Relaxed structures from a DFT study of Pd on Ag's site at the intrinsic stacking fault on (111) in Ag (Fm-3m)

They can include metastable forms, forms that only their symmetry keeps from distorting, and reference structures, such as a clean host or a free molecule. Many lattices were held, and may come from another functional. Learned potentials proposed many of the starting structures, and made any amorphous part.

A periodic cell with the fault and a point defect at one site (131 Ag and 1 Pd atoms), relaxed in r2SCAN:
132
Lattice="8.7106 -5.0291 0 0 10.0582 0 0 0 26.1051" pbc="T T T"
Ag 5.807 -3.353 2.361
Ag 1.452 -0.838 2.362
Ag 4.355 -0.838 2.362
Ag 7.259 -0.838 2.361
Ag 0 1.676 2.362
Ag 2.903 1.676 2.362
Ag 5.807 1.676 2.361
Ag 1.452 4.191 2.362
Ag 4.355 4.191 2.361
Ag 7.259 4.191 2.362
Ag 0 6.705 2.361
Ag 2.904 6.705 2.361
Ag 7.259 -4.191 4.736
Ag 2.904 -1.676 4.736
Ag 5.809 -1.677 4.736
Ag 1.452 0.838 4.737
Ag 4.355 0.838 4.736
Ag 7.259 0.838 4.736
Ag 0 3.353 4.736
Ag 2.903 3.353 4.736
Ag 5.805 3.352 4.736
Ag 1.452 5.869 4.736
Ag 4.355 5.867 4.736
Ag 0 8.382 4.736
Ag 4.357 -2.515 7.109
Ag 7.263 -2.517 7.114
Ag 0 0 7.112
Ag 2.904 0 7.112
Ag 5.808 -0.001 7.109
Ag 1.452 2.515 7.112
Ag 4.351 2.512 7.114
Ag 7.257 2.514 7.109
Ag 0.001 5.03 7.109
Ag 2.903 5.03 7.109
Ag 5.806 5.028 7.109
Ag 1.452 7.549 7.114
Ag 5.81 -3.355 9.481
Ag 1.452 -0.826 9.494
Ag 4.358 -0.84 9.479
Ag 7.262 -0.84 9.481
Ag 0.01 1.67 9.494
Ag 2.893 1.67 9.494
Ag 5.804 1.674 9.481
Ag 1.452 4.194 9.479
Ag 4.352 4.189 9.481
Ag 7.257 4.19 9.479
Ag 0 6.71 9.481
Ag 2.904 6.71 9.481
Pd 1.452 0.838 11.848
Ag 7.278 -4.192 11.851
Ag 2.895 -1.659 11.851
Ag 5.806 -1.676 11.851
Ag 4.336 0.837 11.851
Ag 7.259 0.838 11.851
Ag 0.011 3.336 11.851
Ag 2.893 3.336 11.851
Ag 5.808 3.353 11.851
Ag 1.452 5.866 11.851
Ag 4.355 5.867 11.851
Ag 0.009 8.399 11.851
Ag 5.811 -3.355 14.226
Ag 1.452 -0.825 14.212
Ag 4.358 -0.84 14.228
Ag 7.262 -0.84 14.226
Ag 0.012 1.67 14.212
Ag 2.892 1.67 14.212
Ag 5.804 1.675 14.226
Ag 1.452 4.194 14.228
Ag 4.352 4.189 14.226
Ag 7.256 4.189 14.228
Ag 0 6.709 14.226
Ag 2.903 6.709 14.226
Ag 7.261 -4.189 16.598
Ag 2.901 -1.676 16.598
Ag 5.806 -1.676 16.6
Ag 1.452 0.838 16.599
Ag 4.354 0.84 16.598
Ag 7.259 0.838 16.6
Ag -0.001 3.35 16.598
Ag 2.904 3.35 16.598
Ag 5.808 3.353 16.6
Ag 1.452 5.866 16.6
Ag 4.355 5.867 16.6
Ag 0.003 8.382 16.598
Ag 4.355 -2.514 18.972
Ag 7.258 -2.514 18.973
Ag 0 0 18.972
Ag 2.903 0 18.972
Ag 5.807 0 18.972
Ag 1.452 2.514 18.972
Ag 4.356 2.515 18.973
Ag 7.259 2.515 18.972
Ag 0 5.029 18.972
Ag 2.904 5.029 18.972
Ag 5.807 5.029 18.972
Ag 1.452 7.543 18.973
Ag 5.807 -3.353 21.346
Ag 1.452 -0.838 21.346
Ag 4.355 -0.838 21.346
Ag 7.259 -0.838 21.346
Ag 0 1.676 21.346
Ag 2.904 1.676 21.346
Ag 5.807 1.676 21.346
Ag 1.452 4.191 21.346
Ag 4.355 4.191 21.346
Ag 7.259 4.191 21.346
Ag 0 6.705 21.346
Ag 2.904 6.705 21.346
Ag 7.259 -4.191 23.719
Ag 2.903 -1.676 23.719
Ag 5.807 -1.676 23.718
Ag 1.452 0.838 23.72
Ag 4.355 0.838 23.719
Ag 7.259 0.838 23.72
Ag 0 3.352 23.719
Ag 2.904 3.352 23.719
Ag 5.807 3.353 23.718
Ag 1.452 5.867 23.718
Ag 4.355 5.867 23.72
Ag 0 8.382 23.719
Ag 4.355 -2.514 26.092
Ag 7.259 -2.515 26.093
Ag 0 0 26.093
Ag 2.904 0 26.093
Ag 5.807 0 26.092
Ag 1.452 2.515 26.093
Ag 4.355 2.515 26.093
Ag 7.259 2.515 26.092
Ag 0 5.029 26.092
Ag 2.903 5.029 26.092
Ag 5.807 5.029 26.092
Ag 1.452 7.544 26.093

A periodic cell with the fault and a point defect at one site (131 Ag and 1 Pd atoms), relaxed in r2SCAN:
132
Lattice="8.7106 -5.0291 0 0 10.0582 0 0 0 26.1051" pbc="T T T"
Ag 5.807 -3.353 2.364
Ag 1.452 -0.838 2.364
Ag 4.356 -0.838 2.364
Ag 7.261 -0.839 2.364
Ag 0 1.676 2.364
Ag 2.904 1.676 2.366
Ag 5.807 1.676 2.364
Ag 1.452 4.191 2.364
Ag 4.355 4.191 2.364
Ag 7.257 4.19 2.364
Ag 0 6.705 2.364
Ag 2.904 6.707 2.364
Ag 2.904 -1.671 4.742
Ag 5.809 -1.677 4.736
Ag 1.452 0.838 4.74
Ag 4.356 0.838 4.74
Ag 7.26 0.837 4.736
Ag 0.005 3.35 4.742
Ag 5.802 3.35 4.742
Ag 2.904 3.353 4.74
Ag 8.709 3.353 4.736
Ag 1.452 5.869 4.736
Ag 4.355 5.869 4.736
Ag 7.258 5.866 4.736
Ag 4.356 -2.51 7.109
Ag 7.262 -2.517 7.109
Ag 2.904 0.012 7.123
Ag 5.81 -0.002 7.107
Ag 1.462 2.509 7.123
Ag 4.345 2.509 7.123
Ag 7.255 2.512 7.109
Ag 0.004 5.028 7.109
Ag 2.904 5.033 7.107
Ag 5.803 5.028 7.109
Ag 8.707 5.027 7.107
Ag 1.451 7.548 7.109
Ag 5.807 -3.353 9.476
Ag 1.462 -0.821 9.475
Ag 4.346 -0.821 9.475
Ag 7.259 -0.838 9.475
Ag 0.02 1.676 9.475
Pd 2.904 1.676 9.471
Ag 5.788 1.676 9.475
Ag 1.462 4.174 9.475
Ag 4.346 4.174 9.475
Ag 7.259 4.191 9.475
Ag 0 6.705 9.476
Ag 2.904 6.705 9.475
Ag 7.262 -4.189 11.846
Ag 5.803 -1.674 11.846
Ag 8.707 -1.674 11.847
Ag 1.464 0.845 11.83
Ag 4.344 0.845 11.83
Ag 7.255 0.841 11.846
Ag 2.904 3.339 11.83
Ag 5.811 3.355 11.847
Ag 1.452 5.863 11.846
Ag 4.356 5.863 11.846
Ag 0.004 8.384 11.846
Ag 2.904 8.378 11.847
Ag 5.807 -3.353 14.225
Ag 1.451 -0.835 14.222
Ag 4.356 -0.835 14.222
Ag 7.26 -0.839 14.225
Ag 0.002 1.675 14.222
Ag 2.904 1.676 14.222
Ag 5.805 1.675 14.222
Ag 1.454 4.19 14.222
Ag 4.353 4.19 14.222
Ag 7.258 4.19 14.225
Ag 0 6.705 14.225
Ag 2.904 6.706 14.225
Ag 7.259 -4.191 16.601
Ag 2.904 -1.676 16.6
Ag 5.807 -1.676 16.601
Ag 1.452 0.838 16.6
Ag 4.355 0.838 16.6
Ag 7.259 0.838 16.601
Ag 0 3.353 16.6
Ag 2.904 3.352 16.6
Ag 5.807 3.353 16.6
Ag 1.452 5.867 16.601
Ag 4.355 5.867 16.601
Ag 0 8.382 16.601
Ag 4.356 -2.514 18.975
Ag 7.259 -2.515 18.975
Ag 0 0 18.974
Ag 2.904 0 18.975
Ag 5.807 0 18.974
Ag 1.452 2.515 18.975
Ag 4.355 2.515 18.975
Ag 7.259 2.514 18.975
Ag 0 5.029 18.975
Ag 2.904 5.029 18.974
Ag 5.807 5.029 18.975
Ag 1.452 7.544 18.975
Ag 5.807 -3.353 21.349
Ag 1.452 -0.838 21.348
Ag 4.355 -0.838 21.348
Ag 7.259 -0.838 21.348
Ag 0 1.677 21.348
Ag 2.904 1.676 21.349
Ag 5.807 1.677 21.348
Ag 1.452 4.191 21.348
Ag 4.355 4.191 21.348
Ag 7.259 4.191 21.348
Ag 0 6.705 21.349
Ag 2.904 6.705 21.348
Ag 7.259 -4.191 23.721
Ag 2.904 -1.676 23.722
Ag 5.807 -1.676 23.721
Ag 1.452 0.838 23.722
Ag 4.356 0.838 23.722
Ag 7.259 0.838 23.721
Ag 0 3.353 23.722
Ag 2.904 3.353 23.722
Ag 5.807 3.353 23.722
Ag 1.452 5.867 23.721
Ag 4.355 5.867 23.721
Ag 0 8.382 23.721
Ag 4.356 -2.514 26.095
Ag 7.259 -2.515 26.095
Ag 0 0 26.096
Ag 2.904 0 26.095
Ag 5.807 0 26.096
Ag 1.452 2.514 26.095
Ag 4.355 2.514 26.095
Ag 7.259 2.514 26.095
Ag 0 5.029 26.095
Ag 2.904 5.029 26.096
Ag 5.807 5.029 26.095
Ag 1.451 7.544 26.095

A periodic cell with the fault and a point defect at one site (131 Ag and 1 Pd atoms), relaxed in r2SCAN:
132
Lattice="8.7106 -5.0291 0 0 10.0582 0 0 0 26.1051" pbc="T T T"
Ag 5.812 -3.356 2.371
Ag 1.452 -0.838 2.369
Ag 4.356 -0.839 2.364
Ag 7.259 -0.837 2.364
Ag 0 1.677 2.369
Ag 2.898 1.673 2.371
Ag 5.806 1.676 2.364
Ag 1.451 4.192 2.364
Ag 4.354 4.19 2.364
Ag 7.259 4.191 2.369
Ag 0 6.711 2.371
Ag 2.905 6.705 2.364
Ag 2.907 -1.678 4.734
Ag 5.812 -1.678 4.736
Ag 4.352 0.835 4.736
Ag 7.258 0.843 4.736
Ag 0 3.357 4.734
Ag 2.899 3.351 4.736
Ag 5.804 3.351 4.734
Ag 1.453 5.872 4.736
Ag 4.359 5.864 4.736
Ag 7.27 -4.197 4.752
Ag 1.441 0.832 4.752
Ag 0 8.394 4.752
Ag 4.355 -2.515 7.103
Ag 7.268 -2.531 7.103
Pd 0 0 7.104
Ag 2.884 0 7.103
Ag 5.807 0 7.103
Ag 1.442 2.498 7.103
Ag 4.355 2.515 7.103
Ag 7.268 2.531 7.103
Ag 0 5.029 7.103
Ag 2.904 5.029 7.103
Ag 5.826 5.029 7.103
Ag 1.442 7.56 7.103
Ag 5.804 -3.351 9.472
Ag 1.441 -0.832 9.454
Ag 4.352 -0.835 9.47
Ag 7.258 -0.843 9.47
Ag 0 1.664 9.454
Ag 2.907 1.678 9.472
Ag 5.811 1.678 9.47
Ag 1.453 4.186 9.47
Ag 4.359 4.194 9.47
Ag 7.27 4.197 9.454
Ag 0 6.702 9.472
Ag 2.899 6.707 9.47
Ag 7.259 -4.191 11.841
Ag 2.899 -1.674 11.839
Ag 5.806 -1.676 11.845
Ag 1.452 0.838 11.841
Ag 4.356 0.839 11.845
Ag 7.26 0.837 11.845
Ag 0 3.347 11.839
Ag 2.905 3.353 11.845
Ag 5.812 3.355 11.839
Ag 1.451 5.866 11.845
Ag 4.355 5.869 11.845
Ag 0 8.381 11.841
Ag 5.807 -3.353 14.226
Ag 1.451 -0.838 14.224
Ag 4.355 -0.839 14.225
Ag 7.26 -0.838 14.225
Ag 0 1.676 14.224
Ag 2.904 1.676 14.226
Ag 5.807 1.677 14.225
Ag 1.451 4.191 14.225
Ag 4.356 4.19 14.225
Ag 7.259 4.191 14.224
Ag 0 6.705 14.226
Ag 2.904 6.706 14.225
Ag 7.259 -4.191 16.602
Ag 2.903 -1.676 16.602
Ag 5.807 -1.676 16.603
Ag 1.452 0.838 16.602
Ag 4.355 0.838 16.603
Ag 7.258 0.838 16.603
Ag 0 3.352 16.602
Ag 2.903 3.353 16.603
Ag 5.808 3.353 16.602
Ag 1.452 5.867 16.603
Ag 4.355 5.867 16.603
Ag 0 8.382 16.602
Ag 4.355 -2.514 18.976
Ag 7.259 -2.515 18.977
Ag 0 0 18.977
Ag 2.903 0 18.977
Ag 5.807 0 18.977
Ag 1.452 2.514 18.977
Ag 4.355 2.515 18.976
Ag 7.259 2.515 18.977
Ag 0 5.029 18.976
Ag 2.904 5.029 18.977
Ag 5.807 5.029 18.977
Ag 1.452 7.544 18.977
Ag 5.807 -3.353 21.351
Ag 1.452 -0.838 21.35
Ag 4.355 -0.838 21.35
Ag 7.259 -0.838 21.35
Ag 0 1.677 21.35
Ag 2.904 1.676 21.351
Ag 5.807 1.677 21.35
Ag 1.451 4.191 21.35
Ag 4.356 4.191 21.35
Ag 7.259 4.191 21.35
Ag 0 6.705 21.351
Ag 2.904 6.706 21.35
Ag 7.259 -4.191 23.724
Ag 2.904 -1.676 23.725
Ag 5.807 -1.676 23.724
Ag 1.452 0.838 23.724
Ag 4.355 0.838 23.724
Ag 7.258 0.838 23.724
Ag 0 3.353 23.725
Ag 2.903 3.353 23.724
Ag 5.807 3.353 23.725
Ag 1.452 5.867 23.724
Ag 4.355 5.867 23.724
Ag 0 8.382 23.724
Ag 4.357 -2.516 26.098
Ag 7.259 -2.515 26.098
Ag 0 0 26.1
Ag 2.903 0 26.098
Ag 5.807 0 26.098
Ag 1.451 2.515 26.098
Ag 4.354 2.514 26.098
Ag 7.259 2.515 26.098
Ag 0 5.031 26.098
Ag 2.904 5.029 26.098
Ag 5.807 5.029 26.098
Ag 1.452 7.544 26.098

A periodic cell with the fault and a point defect at one site (131 Ag and 1 Pd atoms), relaxed in r2SCAN:
132
Lattice="8.7106 -5.0291 0 0 10.0582 0 0 0 26.1051" pbc="T T T"
Ag 2.904 0.012 0.005
Ag 1.462 2.509 0.005
Ag 4.345 2.509 0.005
Ag 5.807 -3.353 2.359
Ag 1.461 -0.822 2.359
Ag 4.346 -0.822 2.359
Ag 7.259 -0.838 2.359
Ag 0.018 1.676 2.359
Pd 2.904 1.676 2.359
Ag 5.789 1.676 2.359
Ag 1.461 4.175 2.359
Ag 4.346 4.175 2.359
Ag 7.259 4.191 2.359
Ag 0 6.705 2.359
Ag 2.904 6.705 2.359
Ag 7.262 -4.189 4.727
Ag 5.804 -1.675 4.727
Ag 8.708 -1.675 4.729
Ag 1.462 0.844 4.713
Ag 4.345 0.844 4.713
Ag 7.256 0.841 4.727
Ag 2.904 3.341 4.713
Ag 5.81 3.354 4.729
Ag 1.451 5.864 4.727
Ag 4.356 5.864 4.727
Ag 0.004 8.383 4.727
Ag 2.904 8.378 4.729
Ag 7.258 -2.514 7.1
Ag 0.004 0.002 7.095
Ag 2.904 0 7.096
Ag 5.803 0.002 7.095
Ag 8.709 0 7.1
Ag 1.452 2.515 7.096
Ag 4.355 2.515 7.096
Ag 7.26 2.516 7.1
Ag 2.904 5.024 7.095
Ag 5.808 5.029 7.1
Ag 1.452 7.543 7.1
Ag 4.355 7.543 7.1
Ag 5.807 -3.353 9.472
Ag 1.452 -0.838 9.472
Ag 4.355 -0.838 9.472
Ag 7.257 -0.837 9.472
Ag 0 1.677 9.472
Ag 2.904 1.676 9.47
Ag 5.807 1.677 9.472
Ag 1.452 4.191 9.472
Ag 4.355 4.191 9.472
Ag 7.26 4.192 9.472
Ag 0 6.705 9.472
Ag 2.904 6.704 9.472
Ag 7.259 -4.191 11.849
Ag 2.904 -1.676 11.848
Ag 5.807 -1.677 11.849
Ag 1.452 0.838 11.849
Ag 4.355 0.838 11.849
Ag 7.259 0.838 11.849
Ag 0 3.353 11.848
Ag 2.904 3.352 11.849
Ag 5.807 3.353 11.848
Ag 1.451 5.867 11.849
Ag 4.356 5.867 11.849
Ag 0 8.382 11.849
Ag 5.807 -3.353 14.231
Ag 1.452 -0.838 14.23
Ag 4.355 -0.838 14.23
Ag 7.259 -0.838 14.229
Ag 0 1.677 14.23
Ag 2.904 1.676 14.231
Ag 5.807 1.677 14.23
Ag 1.452 4.191 14.23
Ag 4.355 4.191 14.23
Ag 7.259 4.191 14.229
Ag 0 6.705 14.231
Ag 2.904 6.705 14.229
Ag 7.259 -4.191 16.606
Ag 2.904 -1.676 16.607
Ag 5.807 -1.676 16.606
Ag 1.452 0.838 16.606
Ag 4.356 0.838 16.606
Ag 7.259 0.838 16.606
Ag 0 3.353 16.607
Ag 2.904 3.353 16.606
Ag 5.807 3.353 16.607
Ag 1.452 5.867 16.606
Ag 4.355 5.867 16.606
Ag 0 8.382 16.606
Ag 4.356 -2.514 18.979
Ag 7.259 -2.515 18.979
Ag 0 0 18.98
Ag 2.904 0 18.979
Ag 5.807 0 18.98
Ag 1.452 2.514 18.979
Ag 4.355 2.514 18.979
Ag 7.259 2.514 18.979
Ag 0 5.029 18.979
Ag 2.904 5.029 18.98
Ag 5.807 5.029 18.979
Ag 1.451 7.544 18.979
Ag 5.807 -3.353 21.353
Ag 1.452 -0.838 21.353
Ag 4.355 -0.838 21.353
Ag 7.26 -0.839 21.353
Ag 0 1.676 21.353
Ag 2.904 1.676 21.354
Ag 5.807 1.676 21.353
Ag 1.452 4.191 21.353
Ag 4.355 4.191 21.353
Ag 7.257 4.19 21.353
Ag 0 6.705 21.353
Ag 2.904 6.707 21.353
Ag 2.904 -1.671 23.729
Ag 5.808 -1.676 23.724
Ag 1.452 0.838 23.728
Ag 4.355 0.838 23.728
Ag 7.26 0.837 23.724
Ag 0.004 3.35 23.729
Ag 2.904 3.353 23.728
Ag 5.803 3.35 23.729
Ag 8.709 3.353 23.724
Ag 1.452 5.868 23.724
Ag 4.355 5.868 23.724
Ag 7.258 5.866 23.724
Ag 4.356 -2.511 26.096
Ag 7.262 -2.517 26.096
Ag 5.81 -0.002 26.094
Ag 7.256 2.512 26.096
Ag 0.004 5.028 26.096
Ag 2.904 5.033 26.094
Ag 5.803 5.028 26.096
Ag 8.708 5.027 26.094
Ag 1.451 7.548 26.096

A periodic cell with the fault and a point defect at one site (131 Ag and 1 Pd atoms), relaxed in r2SCAN:
132
Lattice="8.7106 -5.0291 0 0 10.0582 0 0 0 26.1051" pbc="T T T"
Ag 1.441 -0.832 2.338
Ag 0 1.664 2.338
Ag 7.27 4.197 2.338
Ag 5.804 -3.351 2.356
Ag 4.352 -0.835 2.354
Ag 7.258 -0.843 2.354
Ag 2.907 1.678 2.356
Ag 5.811 1.678 2.354
Ag 1.453 4.186 2.354
Ag 4.359 4.194 2.354
Ag 0 6.702 2.356
Ag 2.899 6.707 2.354
Ag 7.259 -4.191 4.72
Ag 2.899 -1.674 4.719
Ag 5.806 -1.676 4.725
Ag 1.452 0.838 4.72
Ag 4.356 0.839 4.725
Ag 7.259 0.837 4.725
Ag 0 3.347 4.719
Ag 2.905 3.353 4.725
Ag 5.812 3.355 4.719
Ag 1.451 5.866 4.725
Ag 4.354 5.868 4.725
Ag 0 8.382 4.72
Ag 4.354 -2.514 7.097
Ag 7.259 -2.515 7.097
Ag 0 0 7.095
Ag 2.903 0 7.097
Ag 5.807 0 7.097
Ag 1.452 2.514 7.097
Ag 4.357 2.516 7.097
Ag 7.259 2.515 7.097
Ag 0 5.027 7.097
Ag 2.904 5.029 7.097
Ag 5.807 5.029 7.097
Ag 1.451 7.544 7.097
Ag 5.807 -3.353 9.471
Ag 1.452 -0.838 9.471
Ag 4.355 -0.838 9.472
Ag 7.258 -0.838 9.472
Ag 0 1.676 9.471
Ag 2.904 1.676 9.471
Ag 5.807 1.676 9.472
Ag 1.452 4.191 9.472
Ag 4.355 4.191 9.472
Ag 7.259 4.191 9.471
Ag 0 6.706 9.471
Ag 2.903 6.705 9.472
Ag 7.259 -4.191 11.85
Ag 2.904 -1.676 11.849
Ag 5.807 -1.677 11.85
Ag 1.452 0.838 11.85
Ag 4.355 0.838 11.85
Ag 7.259 0.838 11.85
Ag 0 3.353 11.849
Ag 2.904 3.352 11.85
Ag 5.807 3.353 11.849
Ag 1.451 5.867 11.85
Ag 4.356 5.867 11.85
Ag 0 8.382 11.85
Ag 5.807 -3.353 14.232
Ag 1.452 -0.838 14.231
Ag 4.355 -0.838 14.231
Ag 7.259 -0.838 14.231
Ag 0 1.677 14.231
Ag 2.904 1.676 14.232
Ag 5.807 1.677 14.231
Ag 1.451 4.191 14.231
Ag 4.356 4.191 14.231
Ag 7.259 4.191 14.231
Ag 0 6.705 14.232
Ag 2.904 6.706 14.231
Ag 7.259 -4.191 16.609
Ag 2.904 -1.676 16.61
Ag 5.807 -1.676 16.609
Ag 1.452 0.838 16.609
Ag 4.355 0.838 16.609
Ag 7.258 0.838 16.609
Ag 0 3.353 16.61
Ag 2.903 3.353 16.609
Ag 5.807 3.353 16.61
Ag 1.452 5.867 16.609
Ag 4.355 5.867 16.609
Ag 0 8.382 16.609
Ag 4.357 -2.516 18.984
Ag 7.259 -2.515 18.984
Ag 0 0 18.986
Ag 2.903 0 18.984
Ag 5.807 0 18.983
Ag 1.451 2.514 18.984
Ag 4.354 2.514 18.984
Ag 7.259 2.515 18.984
Ag 0 5.031 18.984
Ag 2.904 5.029 18.983
Ag 5.807 5.029 18.984
Ag 1.452 7.544 18.984
Ag 5.812 -3.355 21.361
Ag 1.452 -0.838 21.36
Ag 4.356 -0.839 21.355
Ag 7.259 -0.837 21.355
Ag 0 1.677 21.36
Ag 2.899 1.674 21.361
Ag 5.806 1.676 21.355
Ag 1.451 4.192 21.355
Ag 4.354 4.19 21.355
Ag 7.259 4.191 21.36
Ag 0 6.711 21.361
Ag 2.905 6.705 21.355
Ag 7.27 -4.197 23.742
Ag 2.907 -1.678 23.725
Ag 5.811 -1.678 23.727
Ag 1.441 0.832 23.742
Ag 4.352 0.835 23.727
Ag 7.258 0.843 23.727
Ag 0 3.356 23.725
Ag 2.899 3.351 23.727
Ag 5.804 3.351 23.725
Ag 1.453 5.872 23.727
Ag 4.359 5.864 23.727
Ag 0 8.394 23.742
Ag 4.355 -2.515 26.093
Ag 7.269 -2.531 26.093
Pd 0 0 26.093
Ag 2.884 0 26.093
Ag 5.807 0 26.093
Ag 1.442 2.498 26.093
Ag 4.355 2.515 26.093
Ag 7.269 2.531 26.093
Ag 0 5.029 26.093
Ag 2.904 5.029 26.093
Ag 5.827 5.029 26.093
Ag 1.442 7.561 26.093
